Relaxed structures from a DFT study of the reaction O-H* + SiHCl3 → O-SiHCl2* + HCl (first ligand exchange) on α-cristobalite SiO2(101) with 4.9 single silanols per nm²

They can include metastable forms and reference structures, such as a clean host or a free molecule. Learned potentials proposed many of the starting structures, and made any amorphous part.

A slab (Cl3H17O64Si33), relaxed in r2SCAN+rVV10 with the first 40 atoms held:
117
Lattice="12.8567 0 0 -2.0524 12.6918 0 0 0 25" pbc="T T F"
H 7.08 2.814 6
H 3.353 5.987 6
H -0.375 9.16 6
H 8.755 12.333 6
H 1.73 0.184 6.474
H 10.859 3.357 6.474
H 7.132 6.53 6.474
H 3.405 9.703 6.474
O 5.86 1.102 7.332
O 2.133 4.275 7.332
O 11.262 7.448 7.332
O 7.535 10.621 7.332
Si 6.589 2.542 7.355
Si 2.862 5.715 7.355
Si -0.866 8.888 7.355
Si 8.264 12.061 7.355
Si 2.254 0.295 7.843
O 9.267 0.518 7.774
Si 11.383 3.467 7.843
O 5.539 3.691 7.774
Si 7.656 6.64 7.843
O 1.812 6.864 7.774
Si 3.929 9.813 7.843
O 10.941 10.037 7.774
O 0 2.816 7.898
O 9.129 5.989 7.898
O 5.402 9.162 7.898
O 1.675 12.335 7.898
Si 5.232 0.017 8.345
O 2.383 1.84 8.29
Si 1.505 3.19 8.345
O 11.512 5.013 8.29
Si 10.634 6.363 8.345
O 7.785 8.186 8.29
Si 6.907 9.536 8.345
O 4.058 11.358 8.29
O 7.806 2.577 8.414
O 4.078 5.75 8.414
O 0.351 8.923 8.414
O 9.481 12.096 8.414
Si 5.378 4.894 8.849
Si 9.106 1.719 8.851
O 10.406 2.676 8.864
O 6.681 5.847 8.864
Si 1.651 8.063 8.853
O 2.952 9.021 8.863
Si 10.78 11.237 8.853
O -0.775 12.194 8.863
O 5.228 0.652 9.831
O 1.523 3.838 9.819
O 10.657 7.012 9.822
O 6.928 10.181 9.822
O 8.922 1.137 10.348
O 5.183 4.32 10.346
O 1.468 7.473 10.346
O 10.589 10.659 10.35
O 0.08 2.174 11.246
O 5.462 8.533 11.242
Si 4.58 0.433 11.292
Si 0.855 3.596 11.262
O 9.224 5.355 11.25
Si 9.997 6.778 11.269
Si 6.254 9.945 11.263
O 1.748 11.707 11.302
O 3.575 1.648 11.644
O -0.167 4.801 11.596
O 8.973 7.979 11.607
O 5.243 11.159 11.593
Si 9.409 1.348 11.879
Si 5.681 4.546 11.868
Si 1.946 7.691 11.881
Si 11.075 10.868 11.883
O 10.88 0.741 12.124
O 7.153 3.927 12.092
O 3.419 7.081 12.132
O -0.317 10.242 12.121
O 9.524 2.917 12.243
O 5.81 6.111 12.235
O 2.066 9.259 12.233
O -1.654 12.435 12.249
O 5.767 0.468 12.396
Si 12.427 1.121 12.376
O 2.021 3.633 12.381
Si 8.698 4.295 12.36
O 11.158 6.801 12.395
Si 4.96 7.478 12.373
O 7.416 9.966 12.389
Si 1.224 10.627 12.402
Si -0.384 5.924 12.746
Si 8.739 9.108 12.748
Si 5.024 12.277 12.745
O 8.358 0.572 12.835
Si 3.348 2.796 12.769
O 4.642 3.768 12.835
O 0.896 6.907 12.832
O 10.013 10.099 12.834
O -0.212 1.793 13.843
O 8.892 4.932 13.849
O 5.188 8.143 13.843
O 1.399 11.23 13.895
H 0.673 1.706 14.22
O 2.984 2.173 14.22
H 7.009 2.542 14.229
H 9.79 4.887 14.206
O -0.743 5.204 14.162
H 6.091 8.096 14.185
O 8.377 8.4 14.17
H 2.301 11.307 14.23
O 4.684 11.566 14.168
H 5.068 10.702 14.346
H -0.323 4.359 14.354
H 8.817 7.574 14.389
H 3.666 1.755 14.758
Si 6.797 2.861 15.638
Cl 6.019 4.721 15.857
Cl 5.456 1.499 16.389
Cl 8.531 2.69 16.673

A slab (Cl3H17O64Si33), relaxed in r2SCAN+rVV10 with the first 40 atoms held:
117
Lattice="12.8567 0 0 -2.0524 12.6918 0 0 0 25" pbc="T T F"
H 7.08 2.814 6
H 3.353 5.987 6
H -0.375 9.16 6
H 8.755 12.333 6
H 1.73 0.184 6.474
H 10.859 3.357 6.474
H 7.132 6.53 6.474
H 3.405 9.703 6.474
O 5.86 1.102 7.332
O 2.133 4.275 7.332
O 11.262 7.448 7.332
O 7.535 10.621 7.332
Si 6.589 2.542 7.355
Si 2.862 5.715 7.355
Si -0.866 8.888 7.355
Si 8.264 12.061 7.355
Si 2.254 0.295 7.843
O 9.267 0.518 7.774
Si 11.383 3.467 7.843
O 5.539 3.691 7.774
Si 7.656 6.64 7.843
O 1.812 6.864 7.774
Si 3.929 9.813 7.843
O 10.941 10.037 7.774
O 0 2.816 7.898
O 9.129 5.989 7.898
O 5.402 9.162 7.898
O 1.675 12.335 7.898
Si 5.232 0.017 8.345
O 2.383 1.84 8.29
Si 1.505 3.19 8.345
O 11.512 5.013 8.29
Si 10.634 6.363 8.345
O 7.785 8.186 8.29
Si 6.907 9.536 8.345
O 4.058 11.358 8.29
O 7.806 2.577 8.414
O 4.078 5.75 8.414
O 0.351 8.923 8.414
O 9.481 12.096 8.414
Si 10.781 11.239 8.845
Si 9.106 1.717 8.853
O 10.406 2.676 8.862
Si 5.378 4.892 8.853
O 6.679 5.848 8.863
Si 1.651 8.065 8.852
O 2.952 9.022 8.863
O -0.775 12.195 8.863
O 5.248 0.662 9.824
O 1.52 3.84 9.821
O 10.63 7.003 9.828
O 6.925 10.179 9.823
O 8.929 1.121 10.343
O 5.19 4.313 10.35
O 1.467 7.485 10.349
O 10.598 10.643 10.334
Si 4.583 0.441 11.272
O 0.033 2.224 11.251
Si 0.842 3.625 11.264
O 9.18 5.392 11.307
Si 9.975 6.801 11.288
O 5.463 8.536 11.251
Si 6.249 9.951 11.266
O 1.742 11.719 11.266
O 3.57 1.654 11.602
O -0.156 4.848 11.599
O 8.987 8.033 11.63
O 5.238 11.168 11.592
Si 9.402 1.356 11.877
Si 5.673 4.532 11.882
Si 1.953 7.709 11.879
Si 11.086 10.903 11.853
O 10.87 0.742 12.147
O 7.135 3.906 12.13
O 3.419 7.092 12.131
O -0.312 10.276 12.127
O 9.524 2.929 12.201
O 5.801 6.101 12.237
O 2.076 9.28 12.227
O -1.634 12.479 12.165
O 5.745 0.463 12.397
Si 12.416 1.14 12.365
O 2.005 3.633 12.391
Si 8.679 4.292 12.397
O 11.155 6.833 12.395
Si 4.965 7.473 12.377
O 7.403 9.977 12.399
Si 1.236 10.647 12.376
Si 3.333 2.781 12.744
Si -0.384 5.968 12.75
Si 5.015 12.289 12.744
O 8.343 0.588 12.83
O 4.607 3.77 12.836
O 0.898 6.948 12.84
Si 8.754 9.169 12.765
O 10.018 10.18 12.83
O 5.187 8.132 13.85
O -0.188 1.751 13.852
O 8.873 4.873 13.896
O 1.445 11.279 13.864
H 0.732 1.76 14.151
O 2.963 2.077 14.167
H 9.78 4.929 14.223
O -0.741 5.27 14.176
H 6.069 8.034 14.231
O 8.44 8.527 14.222
H 2.347 11.244 14.212
O 4.661 11.571 14.162
H 3.47 1.307 14.443
H -0.253 4.485 14.438
H 5.113 10.749 14.375
H 9.156 8.123 14.718
H -1.167 11.626 14.664
Cl -0.834 8.809 15.296
Si -1.197 10.743 15.828
Cl 9.82 10.839 16.687
Cl 0.206 11.343 17.17

A slab (Cl3H17O64Si33), relaxed in r2SCAN+rVV10 with the first 40 atoms held:
117
Lattice="12.8567 0 0 -2.0524 12.6918 0 0 0 25" pbc="T T F"
H 7.08 2.814 6
H 3.353 5.987 6
H -0.375 9.16 6
H 8.755 12.333 6
H 1.73 0.184 6.474
H 10.859 3.357 6.474
H 7.132 6.53 6.474
H 3.405 9.703 6.474
O 5.86 1.102 7.332
O 2.133 4.275 7.332
O 11.262 7.448 7.332
O 7.535 10.621 7.332
Si 6.589 2.542 7.355
Si 2.862 5.715 7.355
Si -0.866 8.888 7.355
Si 8.264 12.061 7.355
Si 2.254 0.295 7.843
O 9.267 0.518 7.774
Si 11.383 3.467 7.843
O 5.539 3.691 7.774
Si 7.656 6.64 7.843
O 1.812 6.864 7.774
Si 3.929 9.813 7.843
O 10.941 10.037 7.774
O 0 2.816 7.898
O 9.129 5.989 7.898
O 5.402 9.162 7.898
O 1.675 12.335 7.898
Si 5.232 0.017 8.345
O 2.383 1.84 8.29
Si 1.505 3.19 8.345
O 11.512 5.013 8.29
Si 10.634 6.363 8.345
O 7.785 8.186 8.29
Si 6.907 9.536 8.345
O 4.058 11.358 8.29
O 7.806 2.577 8.414
O 4.078 5.75 8.414
O 0.351 8.923 8.414
O 9.481 12.096 8.414
Si 9.105 1.719 8.855
O 10.407 2.674 8.863
Si 5.378 4.892 8.853
O 6.68 5.848 8.863
Si 1.651 8.064 8.853
O 2.952 9.022 8.863
Si 10.78 11.239 8.852
O -0.774 12.193 8.863
O 5.248 0.66 9.823
O 1.519 3.832 9.824
O 10.65 7.004 9.824
O 6.924 10.179 9.823
O 1.467 7.482 10.349
O 8.913 1.148 10.355
O 5.188 4.32 10.353
O 10.583 10.67 10.352
O 0.048 2.183 11.242
O 9.181 5.354 11.246
O 5.449 8.532 11.237
Si 4.569 0.432 11.263
Si 0.836 3.599 11.262
Si 9.971 6.769 11.264
Si 6.241 9.944 11.26
O 1.723 11.712 11.25
O 3.559 1.649 11.588
O -0.18 4.81 11.588
O 8.957 7.983 11.59
O 5.228 11.158 11.588
Si 9.373 1.364 11.895
Si 5.65 4.542 11.891
Si 1.924 7.706 11.889
Si 11.047 10.888 11.889
O -0.338 10.282 12.136
O 10.844 0.759 12.154
O 7.118 3.934 12.155
O 3.396 7.11 12.163
O 2.034 9.279 12.234
O 9.488 2.93 12.266
O 5.771 6.11 12.255
O -1.691 12.453 12.263
O 5.726 0.451 12.394
Si 12.391 1.142 12.382
O 1.993 3.622 12.393
Si 8.666 4.314 12.387
O 11.128 6.793 12.395
Si 4.945 7.489 12.381
O 7.397 9.96 12.393
Si 1.208 10.655 12.374
Si 3.32 2.765 12.741
Si -0.406 5.927 12.744
Si 8.724 9.101 12.741
Si 4.993 12.273 12.743
O 8.317 0.577 12.837
O 4.588 3.765 12.834
O 0.868 6.918 12.826
O 9.989 10.104 12.83
O -0.231 1.828 13.843
O 8.899 4.999 13.847
O 5.193 8.175 13.839
O 1.448 11.318 13.848
H 0.673 1.783 14.181
O 2.972 2.035 14.156
H 9.803 4.954 14.188
O -0.755 5.194 14.155
H 6.1 8.129 14.173
O 8.38 8.376 14.158
H 2.364 11.281 14.162
O 4.631 11.541 14.152
H 3.382 1.182 14.334
H -0.377 4.322 14.312
H 8.772 7.513 14.331
H 5.001 10.667 14.317
Cl -0.814 8.843 15.197
Cl 2.481 8.565 15.627
Si 0.738 9.213 16.453
H 0.823 10.651 16.72
Cl 0.43 8.225 18.201

A slab (Cl3H17O64Si33), relaxed in r2SCAN+rVV10 with the first 40 atoms held:
117
Lattice="12.8567 0 0 -2.0524 12.6918 0 0 0 25" pbc="T T F"
H 7.08 2.814 6
H 3.353 5.987 6
H -0.375 9.16 6
H 8.755 12.333 6
H 1.73 0.184 6.474
H 10.859 3.357 6.474
H 7.132 6.53 6.474
H 3.405 9.703 6.474
O 5.86 1.102 7.332
O 2.133 4.275 7.332
O 11.262 7.448 7.332
O 7.535 10.621 7.332
Si 6.589 2.542 7.355
Si 2.862 5.715 7.355
Si -0.866 8.888 7.355
Si 8.264 12.061 7.355
Si 2.254 0.294 7.843
O 9.266 0.518 7.774
Si 11.383 3.467 7.843
O 5.539 3.691 7.774
Si 7.656 6.64 7.843
O 1.812 6.864 7.774
Si 3.929 9.813 7.843
O 10.942 10.037 7.774
O 0 2.816 7.898
O 9.129 5.989 7.898
O 5.402 9.162 7.898
O 1.675 12.335 7.898
Si 5.232 0.017 8.345
O 2.383 1.84 8.29
Si 1.505 3.19 8.345
O 11.512 5.013 8.29
Si 10.634 6.363 8.345
O 7.785 8.186 8.29
Si 6.907 9.536 8.345
O 4.058 11.358 8.29
O 7.806 2.577 8.414
O 4.078 5.75 8.414
O 0.351 8.923 8.414
O 9.48 12.096 8.414
Si 10.78 11.239 8.848
Si 9.106 1.717 8.854
O 10.407 2.675 8.863
Si 5.378 4.892 8.853
O 6.679 5.849 8.864
Si 1.652 8.065 8.851
O 2.952 9.023 8.864
O -0.774 12.193 8.864
O 5.252 0.666 9.822
O 1.524 3.835 9.823
O 10.632 7.003 9.829
O 6.924 10.187 9.818
O 8.926 1.128 10.347
O 5.192 4.314 10.35
O 1.471 7.478 10.346
O 10.584 10.661 10.343
O 5.47 8.537 11.249
Si 4.591 0.444 11.272
O 0.054 2.198 11.254
Si 0.849 3.608 11.265
O 9.2 5.371 11.3
Si 9.979 6.788 11.288
Si 6.254 9.954 11.261
O 1.756 11.718 11.262
O 3.577 1.655 11.607
O -0.156 4.828 11.594
O 8.974 8.003 11.637
O 5.238 11.165 11.593
Si 9.403 1.353 11.881
Si 5.677 4.534 11.881
Si 1.956 7.7 11.875
Si 11.081 10.892 11.865
O 10.872 0.74 12.143
O 7.139 3.907 12.131
O 3.424 7.093 12.135
O -0.305 10.272 12.094
O 9.523 2.922 12.224
O 5.806 6.103 12.235
O 2.072 9.272 12.223
O -1.646 12.459 12.22
O 5.752 0.466 12.398
Si 12.416 1.133 12.379
O 2.011 3.632 12.391
Si 8.682 4.29 12.401
O 11.165 6.825 12.394
Si 4.972 7.476 12.377
O 7.42 9.986 12.381
Si 1.239 10.645 12.361
Si 3.339 2.782 12.749
Si -0.38 5.947 12.744
Si 5.017 12.284 12.746
O 8.348 0.577 12.834
O 4.612 3.774 12.836
O 0.9 6.934 12.835
Si 8.747 9.148 12.764
O 10.04 10.12 12.834
O 5.199 8.137 13.847
O -0.205 1.78 13.854
O 8.872 4.891 13.894
O 1.432 11.258 13.858
H 0.704 1.741 14.184
O 2.974 2.085 14.175
H 9.777 4.964 14.221
O -0.73 5.245 14.169
H 6.091 8.06 14.21
O 8.382 8.518 14.214
H -0.435 8.909 14.244
H 2.334 11.228 14.207
O 4.656 11.564 14.162
H -0.302 4.41 14.384
H 5.098 10.736 14.374
H 3.48 1.318 14.458
H 9.066 8.101 14.749
Si -0.654 9.252 15.646
Cl -1.425 11.117 15.835
Cl 10.85 7.906 16.407
Cl 1.07 9.085 16.699

A slab (Cl2H16O64Si33), relaxed in r2SCAN+rVV10 with the first 40 atoms held:
115
Lattice="12.8567 0 0 -2.0524 12.6918 0 0 0 25" pbc="T T F"
H 7.08 2.814 6
H 3.353 5.987 6
H -0.375 9.16 6
H 8.755 12.333 6
H 1.73 0.184 6.474
H 10.859 3.357 6.474
H 7.132 6.53 6.474
H 3.405 9.703 6.474
O 5.86 1.102 7.332
O 2.133 4.275 7.332
O 11.262 7.448 7.332
O 7.535 10.621 7.332
Si 6.589 2.542 7.355
Si 2.862 5.715 7.355
Si -0.866 8.888 7.355
Si 8.264 12.061 7.355
Si 2.254 0.295 7.843
O 9.267 0.518 7.774
Si 11.383 3.467 7.843
O 5.539 3.691 7.774
Si 7.656 6.64 7.843
O 1.812 6.864 7.774
Si 3.929 9.813 7.843
O 10.941 10.037 7.774
O 0 2.816 7.898
O 9.129 5.989 7.898
O 5.402 9.162 7.898
O 1.675 12.335 7.898
Si 5.232 0.017 8.345
O 2.383 1.84 8.29
Si 1.505 3.19 8.345
O 11.512 5.013 8.29
Si 10.634 6.363 8.345
O 7.785 8.186 8.29
Si 6.907 9.536 8.345
O 4.058 11.358 8.29
O 7.806 2.577 8.414
O 4.078 5.75 8.414
O 0.351 8.923 8.414
O 9.481 12.096 8.414
Si 9.107 1.72 8.853
O 10.408 2.677 8.863
Si 5.378 4.893 8.854
O 6.681 5.848 8.863
Si 1.65 8.064 8.852
O 2.951 9.022 8.864
Si 10.776 11.238 8.85
O -0.773 12.187 8.866
O 5.237 0.632 9.841
O 1.526 3.834 9.82
O 10.666 7.009 9.82
O 6.936 10.178 9.821
O 10.54 10.667 10.342
O 8.931 1.154 10.356
O 5.191 4.33 10.357
O 1.46 7.486 10.35
O 0.114 2.134 11.237
O 9.215 5.331 11.217
O 5.457 8.523 11.22
Si 4.6 0.412 11.307
Si 0.864 3.57 11.261
Si 9.992 6.751 11.257
Si 6.258 9.933 11.258
O 1.729 11.701 11.303
O -0.176 4.76 11.599
O 8.964 7.949 11.59
O 5.251 11.147 11.589
O 3.604 1.633 11.658
Si 9.407 1.362 11.892
Si 5.676 4.549 11.889
Si 1.927 7.676 11.888
Si 11.034 10.843 11.872
O -0.352 10.198 12.035
O 10.882 0.757 12.137
O 7.146 3.935 12.131
O 3.407 7.091 12.135
O 9.52 2.928 12.275
O 5.794 6.117 12.262
O 2.024 9.243 12.284
Si 1.171 10.607 12.35
O -1.672 12.399 12.279
O 5.767 0.407 12.425
Si 12.434 1.107 12.382
O 2.03 3.621 12.378
Si 8.693 4.308 12.369
O 11.15 6.767 12.387
Si 4.951 7.488 12.367
O 7.413 9.931 12.389
Si -0.396 5.887 12.744
Si 8.728 9.061 12.746
O 8.354 0.58 12.831
Si 3.354 2.783 12.776
O 4.629 3.775 12.849
O 0.884 6.875 12.829
O 10.001 10.057 12.836
Si 5.051 12.247 12.768
O -0.185 1.8 13.837
O 8.915 5.022 13.82
O 5.166 8.195 13.822
O 1.326 11.251 13.833
H 0.719 1.763 14.18
O 2.96 2.146 14.215
H 9.812 4.964 14.177
O -0.75 5.169 14.162
H 6.066 8.153 14.175
O 8.377 8.322 14.153
H 5.001 10.558 14.228
O 4.833 11.506 14.191
H -0.382 4.293 14.321
H 8.708 7.424 14.277
H 3.552 1.542 14.677
Si 1.676 10.883 15.363
H 2.765 9.911 15.483
Cl 0.013 10.132 16.261
Cl 2.203 12.622 16.305

A slab (Cl2H16O64Si33), relaxed in r2SCAN+rVV10 with the first 40 atoms held:
115
Lattice="12.8567 0 0 -2.0524 12.6918 0 0 0 25" pbc="T T F"
H 7.08 2.814 6
H 3.353 5.987 6
H -0.375 9.16 6
H 8.755 12.333 6
H 1.73 0.184 6.474
H 10.859 3.357 6.474
H 7.132 6.53 6.474
H 3.405 9.703 6.474
O 5.86 1.102 7.332
O 2.133 4.275 7.332
O 11.262 7.448 7.332
O 7.535 10.621 7.332
Si 6.589 2.542 7.355
Si 2.862 5.715 7.355
Si -0.866 8.888 7.355
Si 8.264 12.061 7.355
Si 2.254 0.295 7.843
O 9.267 0.518 7.774
Si 11.383 3.467 7.843
O 5.539 3.691 7.774
Si 7.656 6.64 7.843
O 1.812 6.864 7.774
Si 3.929 9.813 7.843
O 10.941 10.037 7.774
O 0 2.816 7.898
O 9.129 5.989 7.898
O 5.402 9.162 7.898
O 1.675 12.335 7.898
Si 5.232 0.017 8.345
O 2.383 1.84 8.29
Si 1.505 3.19 8.345
O 11.512 5.013 8.29
Si 10.634 6.363 8.345
O 7.785 8.186 8.29
Si 6.907 9.536 8.345
O 4.058 11.358 8.29
O 7.806 2.577 8.414
O 4.078 5.75 8.414
O 0.351 8.923 8.414
O 9.481 12.096 8.414
Si 10.775 11.238 8.85
Si 9.107 1.72 8.852
O 10.408 2.676 8.863
Si 5.379 4.893 8.853
O 6.681 5.848 8.863
Si 1.65 8.064 8.853
O 2.951 9.021 8.864
O -0.773 12.187 8.866
O 5.237 0.627 9.844
O 1.529 3.829 9.822
O 10.67 7.009 9.82
O 6.937 10.179 9.821
O 10.538 10.665 10.341
O 8.924 1.155 10.353
O 5.194 4.33 10.356
O 1.458 7.488 10.351
O 0.114 2.129 11.238
O 9.223 5.326 11.213
O 5.461 8.52 11.216
Si 4.608 0.404 11.314
Si 0.869 3.562 11.264
Si 9.998 6.747 11.257
Si 6.26 9.931 11.258
O 1.737 11.692 11.31
O -0.17 4.753 11.601
O 8.969 7.942 11.592
O 5.253 11.142 11.594
O 3.612 1.625 11.669
Si 9.407 1.359 11.887
Si 5.682 4.549 11.886
Si 1.929 7.675 11.889
Si 11.032 10.84 11.871
O -0.355 10.19 12.033
O 10.881 0.746 12.116
O 7.152 3.935 12.126
O 3.409 7.087 12.128
O 9.529 2.925 12.273
O 5.799 6.117 12.261
O 2.023 9.24 12.291
O -1.67 12.396 12.277
O 5.773 0.393 12.433
Si 12.429 1.099 12.376
O 2.033 3.606 12.381
Si 8.7 4.304 12.366
O 11.156 6.761 12.387
Si 4.952 7.486 12.363
O 7.417 9.925 12.387
Si 1.167 10.601 12.352
Si -0.39 5.881 12.744
Si 8.73 9.055 12.747
O 8.356 0.585 12.831
Si 3.365 2.781 12.781
O 4.637 3.777 12.847
O 0.888 6.87 12.831
O 10.002 10.053 12.837
Si 5.063 12.239 12.778
O -0.211 1.794 13.835
O 8.921 5.019 13.817
O 5.156 8.195 13.819
O 1.31 11.246 13.833
H 0.663 1.684 14.234
O 2.99 2.156 14.231
H 9.818 4.961 14.175
O -0.741 5.163 14.163
H 6.057 8.173 14.171
O 8.385 8.315 14.155
H 4.925 10.541 14.221
O 4.899 11.504 14.208
H -0.379 4.283 14.315
H 8.697 7.41 14.266
H 3.638 1.654 14.738
Si 1.043 11.232 15.415
Cl -0.903 11.714 15.768
H 1.347 9.934 16.024
Cl 2.242 12.647 16.276

A slab (Cl2H16O64Si33), relaxed in r2SCAN+rVV10 with the first 40 atoms held:
115
Lattice="12.8567 0 0 -2.0524 12.6918 0 0 0 25" pbc="T T F"
H 7.08 2.814 6
H 3.353 5.987 6
H -0.375 9.16 6
H 8.755 12.333 6
H 1.73 0.184 6.474
H 10.859 3.357 6.474
H 7.132 6.53 6.474
H 3.405 9.703 6.474
O 5.86 1.102 7.332
O 2.133 4.275 7.332
O 11.262 7.448 7.332
O 7.535 10.621 7.332
Si 6.589 2.542 7.355
Si 2.862 5.715 7.355
Si -0.866 8.888 7.355
Si 8.264 12.061 7.355
Si 2.254 0.295 7.843
O 9.267 0.518 7.774
Si 11.383 3.467 7.843
O 5.539 3.691 7.774
Si 7.656 6.64 7.843
O 1.812 6.864 7.774
Si 3.929 9.813 7.843
O 10.941 10.037 7.774
O 0 2.816 7.898
O 9.129 5.989 7.898
O 5.402 9.162 7.898
O 1.675 12.335 7.898
Si 5.232 0.017 8.345
O 2.383 1.84 8.29
Si 1.505 3.19 8.345
O 11.512 5.013 8.29
Si 10.634 6.363 8.345
O 7.785 8.186 8.29
Si 6.907 9.536 8.345
O 4.058 11.358 8.29
O 7.806 2.577 8.414
O 4.078 5.75 8.414
O 0.351 8.923 8.414
O 9.481 12.096 8.414
Si 9.107 1.721 8.849
O 10.408 2.677 8.863
Si 5.377 4.891 8.854
O 6.679 5.847 8.863
Si 1.649 8.066 8.855
O 2.954 9.019 8.865
Si 10.777 11.238 8.85
O -0.773 12.189 8.865
O 5.262 0.641 9.831
O 1.535 3.833 9.823
O 10.674 7.01 9.818
O 6.907 10.157 9.838
O 5.19 4.307 10.35
O 10.546 10.669 10.342
O 8.933 1.152 10.351
O 1.442 7.514 10.36
O 0.115 2.141 11.234
O 9.185 5.355 11.206
Si 9.988 6.761 11.249
Si 4.599 0.393 11.275
Si 0.876 3.571 11.266
O 5.47 8.522 11.311
Si 6.272 9.927 11.303
O 1.758 11.67 11.26
O 3.578 1.6 11.599
O -0.159 4.763 11.605
O 8.979 7.974 11.576
O 5.278 11.154 11.655
Si 9.428 1.389 11.874
Si 5.666 4.516 11.886
Si 1.921 7.686 11.899
Si 11.059 10.85 11.866
O -0.326 10.212 12.02
O 10.889 0.762 12.131
O 7.145 3.914 12.127
O 3.39 7.061 12.1
O 9.547 2.956 12.24
O 5.773 6.08 12.259
O 2.033 9.243 12.334
O -1.655 12.41 12.266
O 5.761 0.422 12.401
Si 12.443 1.109 12.374
O 2.038 3.597 12.392
Si 8.686 4.318 12.354
O 11.14 6.754 12.385
Si 4.925 7.449 12.406
O 7.447 9.94 12.413
Si 1.195 10.622 12.364
Si 3.353 2.723 12.747
Si -0.399 5.89 12.747
O 8.366 0.636 12.831
O 4.627 3.715 12.835
O 0.871 6.886 12.837
Si 8.765 9.066 12.757
O 10.032 10.071 12.841
Si 5.064 12.312 12.758
O -0.186 1.797 13.834
O 8.911 5.018 13.811
O 1.336 11.374 13.803
O 5.044 8.059 13.9
H 0.719 1.759 14.175
O 3.009 1.983 14.158
H 9.813 4.973 14.156
O -0.759 5.169 14.162
H 8.722 7.373 14.222
O 8.481 8.305 14.162
O 4.86 11.649 14.216
H 3.336 1.082 14.266
H -0.387 4.295 14.323
H 5.921 8.215 14.27
H 1.752 10.893 14.528
Si 4.925 11.256 15.762
Cl 6.573 10.134 16.144
Cl 3.257 10.155 16.225
H 4.938 12.443 16.622

A slab (Cl2H16O64Si33), relaxed in r2SCAN+rVV10 with the first 40 atoms held:
115
Lattice="12.8567 0 0 -2.0524 12.6918 0 0 0 25" pbc="T T F"
H 7.08 2.814 6
H 3.353 5.987 6
H -0.375 9.16 6
H 8.755 12.333 6
H 1.73 0.184 6.474
H 10.859 3.357 6.474
H 7.132 6.53 6.474
H 3.405 9.703 6.474
O 5.86 1.102 7.332
O 2.133 4.275 7.332
O 11.262 7.448 7.332
O 7.535 10.621 7.332
Si 6.589 2.542 7.355
Si 2.862 5.715 7.355
Si -0.866 8.888 7.355
Si 8.264 12.061 7.355
Si 2.254 0.294 7.843
O 9.266 0.518 7.774
Si 11.383 3.467 7.843
O 5.539 3.691 7.774
Si 7.656 6.64 7.843
O 1.812 6.864 7.774
Si 3.929 9.813 7.843
O 10.942 10.037 7.774
O 0 2.816 7.898
O 9.129 5.989 7.898
O 5.402 9.162 7.898
O 1.675 12.335 7.898
Si 5.232 0.017 8.345
O 2.383 1.84 8.29
Si 1.505 3.19 8.345
O 11.512 5.013 8.29
Si 10.634 6.363 8.345
O 7.785 8.186 8.29
Si 6.907 9.536 8.345
O 4.058 11.358 8.29
O 7.806 2.577 8.414
O 4.078 5.75 8.414
O 0.351 8.923 8.414
O 9.48 12.096 8.414
Si 9.109 1.721 8.849
Si 10.776 11.237 8.85
O 10.408 2.678 8.863
Si 5.378 4.891 8.853
O 6.679 5.848 8.863
Si 1.65 8.065 8.856
O 2.953 9.021 8.864
O -0.774 12.189 8.866
O 5.249 0.636 9.837
O 1.533 3.837 9.821
O 10.667 7.016 9.817
O 6.91 10.17 9.83
O 5.198 4.297 10.345
O 10.537 10.662 10.338
O 8.943 1.15 10.35
O 1.46 7.502 10.359
O 0.122 2.146 11.24
O 9.191 5.362 11.21
Si 4.594 0.411 11.292
Si 0.874 3.58 11.265
Si 9.99 6.77 11.254
O 5.466 8.544 11.302
Si 6.269 9.946 11.291
O 1.742 11.695 11.291
O 3.593 1.631 11.628
O -0.163 4.771 11.602
O 8.977 7.977 11.592
O 5.276 11.175 11.638
Si 9.441 1.393 11.872
Si 5.684 4.526 11.874
Si 1.935 7.688 11.898
Si 11.061 10.843 11.858
O -0.329 10.192 12.002
O 10.9 0.764 12.137
O 7.156 3.915 12.126
O 3.407 7.076 12.129
O 9.562 2.961 12.228
O 5.799 6.097 12.213
O -1.647 12.404 12.248
O 2.037 9.248 12.314
O 5.766 0.432 12.412
Si 12.457 1.105 12.377
O 2.038 3.622 12.388
Si 8.698 4.319 12.354
O 11.147 6.768 12.384
Si 4.95 7.458 12.399
O 7.45 9.97 12.394
Si 1.185 10.618 12.366
Si -0.393 5.9 12.743
O 8.372 0.648 12.828
Si 3.359 2.768 12.761
O 4.638 3.754 12.838
O 0.882 6.888 12.835
Si 8.754 9.087 12.753
O 10.035 10.071 12.844
Si 5.073 12.323 12.751
O -0.158 1.774 13.842
O 8.925 5.007 13.815
O 1.317 11.338 13.817
O 5.129 8.046 13.897
H 0.751 1.737 14.172
O 2.987 2.087 14.19
H 9.832 4.968 14.152
O -0.759 5.188 14.162
H 6.032 8.177 14.211
O 8.411 8.354 14.165
O 4.923 11.619 14.205
H 8.721 7.45 14.283
H -0.351 4.336 14.354
H 3.54 1.366 14.512
H 1.545 10.795 14.578
Si 4.461 11.68 15.735
Cl 5.478 0.719 16.089
Cl 3.242 10.094 16.158
H 5.606 11.626 16.646
